Relaxed structures from a DFT study of O at the Σ11 (332)[1-10] symmetric tilt grain boundary in bcc Mo

They can include metastable forms and reference structures, such as a clean host or a free molecule. Learned potentials proposed many of the starting structures, and made any amorphous part.

A bicrystal and its third vector (Mo152O), relaxed in r2SCAN:
153
Lattice="8.9117 5.225 0.0062 -8.9117 5.225 0.0065 -0.0005 0.0314 26.047" pbc="T T T"
Mo -0.001 1.098 0.653
Mo -4.453 6.323 0.653
Mo -0.004 6.323 0.653
Mo 4.462 6.323 0.653
Mo -6.683 4.913 0.964
Mo -2.225 4.908 0.966
Mo 2.229 4.911 0.971
Mo 6.683 4.908 0.966
Mo -4.456 3.453 1.86
Mo 0 3.452 1.864
Mo 4.457 3.452 1.858
Mo 0.001 8.678 1.866
Mo -2.226 2.024 2.452
Mo 2.229 2.021 2.455
Mo -2.228 7.249 2.458
Mo 2.229 7.248 2.451
Mo -0.001 0.579 3.152
Mo -4.453 5.804 3.152
Mo 0.001 5.805 3.153
Mo 4.457 5.805 3.153
Mo -6.683 4.392 3.783
Mo -2.228 4.392 3.781
Mo 2.229 4.395 3.787
Mo 6.685 4.392 3.781
Mo -4.455 2.962 4.488
Mo 0.004 2.965 4.495
Mo 4.454 2.965 4.488
Mo 0.001 8.187 4.494
Mo -2.229 1.541 5.142
Mo 2.229 1.541 5.144
Mo -2.225 6.766 5.148
Mo 2.229 6.764 5.145
Mo -0.002 0.111 5.823
Mo -4.453 5.336 5.823
Mo -0.002 5.337 5.823
Mo 4.459 5.337 5.823
Mo -2.226 3.91 6.487
Mo 2.229 3.915 6.501
Mo -2.228 9.135 6.493
Mo 2.229 9.135 6.494
Mo -0.004 2.486 7.163
Mo -4.45 7.711 7.163
Mo 0.004 7.709 7.175
Mo 4.454 7.709 7.175
Mo -6.683 6.283 7.847
Mo 2.229 6.285 7.847
Mo -2.227 6.279 7.855
Mo 6.685 6.279 7.855
Mo -4.445 4.854 8.486
Mo -0.007 4.867 8.499
Mo 4.465 4.867 8.493
Mo -0.009 10.079 8.492
Mo -2.237 3.422 9.197
Mo 2.229 3.424 9.18
Mo -2.217 8.647 9.203
Mo 2.229 8.657 9.197
Mo -0.018 2.029 9.819
Mo -4.436 7.254 9.819
Mo -0.01 7.232 9.851
Mo 4.468 7.232 9.851
Mo -6.683 5.768 10.472
Mo 2.229 5.795 10.523
Mo -2.249 5.798 10.586
Mo 6.707 5.798 10.587
Mo -4.431 4.322 11.113
Mo -0.04 4.365 11.107
Mo 4.498 4.365 11.101
Mo -0.023 9.547 11.119
Mo 2.229 8.159 12.043
Mo -2.193 2.865 12.107
Mo -2.261 8.09 12.113
Mo 0.118 1.481 12.348
Mo 2.229 3.453 12.254
Mo -4.571 6.706 12.348
O 2.229 1.432 12.362
Mo 0.032 6.728 12.378
Mo 4.426 6.728 12.378
Mo -4.45 4.183 13.666
Mo -0.012 4.188 13.667
Mo 4.471 4.189 13.661
Mo -0.003 9.408 13.672
Mo -2.243 5.614 14.019
Mo 6.702 5.614 14.019
Mo 2.229 5.618 14.114
Mo -6.682 5.613 14.185
Mo -0.035 1.858 14.912
Mo -4.418 7.083 14.912
Mo -0.016 7.069 14.897
Mo 4.475 7.069 14.897
Mo -2.231 3.265 15.496
Mo 2.229 3.264 15.533
Mo -2.222 8.49 15.502
Mo 2.229 8.493 15.519
Mo -4.442 4.705 16.203
Mo -0.008 4.714 16.204
Mo 4.467 4.714 16.198
Mo -0.011 9.929 16.209
Mo -6.682 6.116 16.847
Mo -2.224 6.115 16.841
Mo 2.229 6.125 16.836
Mo 6.682 6.115 16.841
Mo -0.004 2.329 17.548
Mo -4.449 7.554 17.548
Mo -0.002 7.552 17.542
Mo 4.461 7.552 17.542
Mo -2.225 3.749 18.199
Mo 2.229 3.75 18.197
Mo -2.228 8.974 18.205
Mo 2.229 8.974 18.2
Mo -4.452 5.179 18.871
Mo 0.001 5.178 18.875
Mo 4.457 5.178 18.869
Mo 0 10.404 18.877
Mo -2.228 1.378 19.545
Mo 2.229 6.6 19.547
Mo 2.229 1.377 19.555
Mo -2.225 6.603 19.551
Mo -4.454 2.802 20.216
Mo 0.001 2.804 20.223
Mo 4.458 2.804 20.217
Mo 0.001 8.027 20.222
Mo -6.682 4.231 20.894
Mo -2.226 4.232 20.894
Mo 2.229 4.232 20.901
Mo 6.685 4.232 20.894
Mo 0 0.427 21.552
Mo -4.453 5.652 21.552
Mo 0.001 5.654 21.551
Mo 4.458 5.654 21.551
Mo -2.226 1.861 22.253
Mo 2.229 1.859 22.256
Mo -2.227 7.086 22.259
Mo 2.229 7.087 22.257
Mo -4.454 3.271 22.888
Mo 0.002 3.269 22.894
Mo 4.457 3.269 22.888
Mo 0.001 8.496 22.894
Mo -6.682 4.716 23.587
Mo -2.228 4.713 23.589
Mo 2.229 4.715 23.588
Mo 6.687 4.713 23.589
Mo 0.003 0.922 24.174
Mo -4.455 6.147 24.174
Mo 0.003 6.148 24.174
Mo 4.456 6.148 24.174
Mo -2.226 2.377 25.078
Mo 2.229 2.377 25.094
Mo -2.227 7.602 25.084
Mo 2.229 7.598 25.084
Mo -4.457 3.784 25.386
Mo 0.001 3.786 25.392
Mo 4.457 3.786 25.385
Mo 0.003 9.009 25.392
